Relaxed point defects in SrPt2 (Fd-3m)

Each is one defect in a periodic cell, named by the atoms that it adds and removes. Nearby atoms may have rearranged, and its site needn't be the most stable one. Unless it was free, the lattice is the bulk crystal's, which may come from another functional.

One interstitial C atom (CPt32Sr16), relaxed in r2SCAN with the lattice free:
49
Lattice="7.8809 -7.8809 0 7.8809 0 -7.8809 -15.7618 15.7618 15.7619" pbc="T T T"
Pt 9.829 -3.904 -5.898
Pt 7.924 -1.999 -5.898
Pt 11.708 -5.782 -5.786
Pt 6.046 -0.12 -5.786
Pt 9.829 -5.894 -3.907
Pt 5.934 -1.999 -3.907
Sr 8.877 -2.951 -2.955
Sr 4.936 0.989 -2.909
Pt 7.924 -5.894 -2.002
Pt 5.934 -3.904 -2.002
Pt 3.943 -1.969 -1.973
Pt 1.978 -0.004 -1.973
Sr 6.911 -0.986 -0.99
Sr 2.961 2.964 -0.99
Pt 6.046 -5.782 -0.124
Pt 1.978 -1.969 -0.007
Pt 3.951 0.004 0
Pt 0.043 3.977 -0.012
Pt 1.948 5.882 -0.012
Sr 4.936 -2.905 0.986
Sr 1.042 0.989 0.986
Pt 3.951 1.974 1.971
Pt 1.978 3.947 1.978
Pt 0.013 5.912 1.978
Pt -1.959 7.885 1.971
Sr 2.961 -0.986 2.961
Sr -0.974 2.96 2.956
Pt 1.978 1.982 3.944
Pt -1.952 5.912 3.944
Pt 0.043 -0.008 3.974
Pt -3.942 3.977 3.974
Sr 0.996 4.93 4.926
Sr -2.945 8.87 4.88
Pt 1.948 -0.008 5.879
Pt 0.013 1.982 5.908
Pt -1.952 3.947 5.908
Pt -3.942 5.882 5.879
Sr -0.974 6.9 6.896
Sr -4.915 10.841 6.896
Pt -4.054 7.761 7.757
Pt -1.959 1.974 7.881
Pt -7.867 11.828 7.874
Sr -2.945 4.884 8.866
Sr -6.931 8.87 8.866
C -2.945 8.87 8.866
Sr -4.915 6.9 10.837
Sr -8.85 10.845 10.842
Pt -7.867 7.877 11.825
Pt -11.819 11.828 11.825
